Relaxed surfaces of Rh2LiO4 (P2/m)

Miller indices refer to the conventional cell with roughly a = 5.3 Å, b = 3.1 Å, c = 5.0 Å, beta = 110.8°. A slab's termination, or an adsorbate's site, needn't be the most stable one. Unless it was free, the lattice is the bulk crystal's, which may come from another functional.

A (001) slab with O added as an adsorbate (4 Li, 17 O and 8 Rh atoms), relaxed in r2SCAN with the first 15 atoms held:
29
Lattice="6.0807 0 0 -3.0403 5.2844 0 0 0 23.803" pbc="T T F"
Li 4.561 1.048 6.287
O -0.031 0.175 7.268
O 3.071 0.175 7.268
O -1.52 2.801 7.253
O 1.52 2.829 7.389
Rh -0.001 1.934 8.284
Rh 3.041 1.934 8.284
Rh -1.52 4.582 8.264
Rh 1.52 4.577 8.312
O 1.52 1.059 9.24
O 4.561 1.059 9.24
O 0 3.68 9.319
O 3.04 3.68 9.319
Li -1.52 2.901 10.651
Li 1.52 2.901 10.651
O 0.034 2.027 11.976
O 3.02 2.014 11.985
O 1.522 4.607 12.004
O -1.51 4.625 12.078
Rh 1.509 1.118 13.044
Rh 4.578 1.104 12.971
Rh 0.026 3.753 13.033
Rh 3.029 3.757 13.025
O -1.515 2.851 13.867
O -0.027 0.236 14.033
O 3.075 0.241 14.033
O 1.528 2.874 14.06
O 3.252 0.151 15.416
Li 1.847 4.471 15.367

A (001) slab with Cl added as an adsorbate (1 Cl, 4 Li, 16 O and 8 Rh atoms), relaxed in r2SCAN with the first 15 atoms held:
29
Lattice="6.0807 0 0 -3.0403 5.2844 0 0 0 23.803" pbc="T T F"
Li 4.561 1.048 6.287
O -0.031 0.175 7.268
O 3.071 0.175 7.268
O -1.52 2.801 7.253
O 1.52 2.829 7.389
Rh -0.001 1.934 8.284
Rh 3.041 1.934 8.284
Rh -1.52 4.582 8.264
Rh 1.52 4.577 8.312
O 1.52 1.059 9.24
O 4.561 1.059 9.24
O 0 3.68 9.319
O 3.04 3.68 9.319
Li -1.52 2.901 10.651
Li 1.52 2.901 10.651
O -0.019 2.007 11.949
O 3.016 2.028 11.971
O -1.537 4.571 12.046
O 1.507 4.568 12.007
Rh 1.496 1.088 12.98
Rh 4.538 1.072 12.97
Rh -0.001 3.723 13.039
Rh 3.01 3.739 13.054
O 3.015 0.23 13.911
O -1.541 2.815 13.866
O -0.022 0.243 14.026
O 1.508 2.807 13.972
Li -0.061 0.751 15.866
Cl -1.291 2.492 16.466

A (001) slab with Cl added as an adsorbate (1 Cl, 4 Li, 16 O and 8 Rh atoms), relaxed in r2SCAN with the first 15 atoms held:
29
Lattice="6.0807 0 0 -3.0403 5.2844 0 0 0 23.803" pbc="T T F"
Li 4.561 1.048 6.287
O -0.031 0.175 7.268
O 3.071 0.175 7.268
O -1.52 2.801 7.253
O 1.52 2.829 7.389
Rh -0.001 1.934 8.284
Rh 3.041 1.934 8.284
Rh -1.52 4.582 8.264
Rh 1.52 4.577 8.312
O 1.52 1.059 9.24
O 4.561 1.059 9.24
O 0 3.68 9.319
O 3.04 3.68 9.319
Li -1.52 2.901 10.651
Li 1.52 2.901 10.651
O 0.012 2.025 11.969
O 3.048 2.028 11.973
O -1.512 4.591 12.01
O 1.527 4.59 12.027
Rh 1.532 1.084 12.996
Rh 4.57 1.095 12.982
Rh -0.001 3.751 13.04
Rh 3.056 3.754 13.03
O 3.058 0.246 13.943
O -1.52 2.829 13.933
O 1.536 2.841 13.868
O 0.002 0.241 14.03
Li 2.709 5.231 15.895
Cl 1.726 3.327 16.481

A (001) slab (4 Li, 16 O and 8 Rh atoms), relaxed in r2SCAN with the first 15 atoms held:
28
Lattice="6.0807 0 0 -3.0403 5.2844 0 0 0 23.803" pbc="T T F"
Li 4.561 1.048 6.287
O -0.031 0.175 7.268
O 3.071 0.175 7.268
O -1.52 2.801 7.253
O 1.52 2.829 7.389
Rh -0.001 1.934 8.284
Rh 3.041 1.934 8.284
Rh -1.52 4.582 8.264
Rh 1.52 4.577 8.312
O 1.52 1.059 9.24
O 4.561 1.059 9.24
O 0 3.68 9.319
O 3.04 3.68 9.319
Li -1.52 2.901 10.651
Li 1.52 2.901 10.651
O 0.042 2.08 11.983
O 3.022 2.081 11.982
O 1.532 4.673 12.018
O -1.507 4.697 12.088
Rh 1.533 1.175 13.047
Rh 4.572 1.172 12.966
Rh 0.024 3.819 13.02
Rh 3.041 3.82 13.02
O -1.509 2.918 13.889
O -0.028 0.297 14.033
O 3.093 0.296 14.032
O 1.533 2.953 14.067
Li 1.535 4.718 15.023
